Relaxed structures: Im-3m V(100) on Fm-3m TbAs(100)

2 cells of V(100) on 1 of TbAs(100), with [011] along [011]; the film is strained by −2.2% and −2.2% in the plane and +2.4% along its normal. The learned potential PET-MAD placed the film on the substrate, for up to three pairs of terminations. DFT then relaxed up to 6 Å on each side of the interface, with the rest of the substrate held and the rest of the film rigid, and the same atoms of each slab alone.

The interface (As4Tb4V16), relaxed in r2SCAN+rVV10:
24
Lattice="4.1182 0 0 0 4.1182 0 0 0 34.56" pbc="T T F"
As 4.117 0.005 6.59
Tb 2.056 2.065 6.73
Tb 0 0.003 9.523
As 2.056 2.062 9.552
As 0 0.005 12.421
Tb 2.06 2.064 12.405
Tb 0.005 0.007 15.243
As 2.063 2.066 15.835
V 2.067 0.007 17.609
V 0.004 2.067 17.609
V 0.007 0.009 18.974
V 2.066 2.067 19.055
V 2.067 0.009 20.527
V 0.007 2.068 20.527
V 0.007 0.014 22.082
V 2.066 2.072 22.06
V 2.066 0.018 23.531
V 0.007 2.077 23.531
V 0.005 0.016 25.086
V 2.064 2.075 25.086
V 2.063 0.013 26.606
V 0.004 2.072 26.606
V 0 0.009 27.996
V 2.059 2.068 27.996

The strained slab of Im-3m V(100) alone (V16), relaxed in r2SCAN+rVV10:
16
Lattice="4.1182 0 0 0 4.1182 0 0 0 24" pbc="T T F"
V 2.063 0.013 6.861
V 0.004 2.073 6.861
V 0.01 0.019 8.215
V 2.069 2.078 8.215
V 2.071 0.022 9.736
V 0.012 2.081 9.736
V 0.014 0.024 11.286
V 2.074 2.083 11.286
V 2.074 0.025 12.74
V 0.015 2.084 12.74
V 0.014 0.023 14.295
V 2.073 2.083 14.295
V 2.072 0.02 15.815
V 0.013 2.079 15.815
V 0.008 0.016 17.204
V 2.067 2.075 17.204
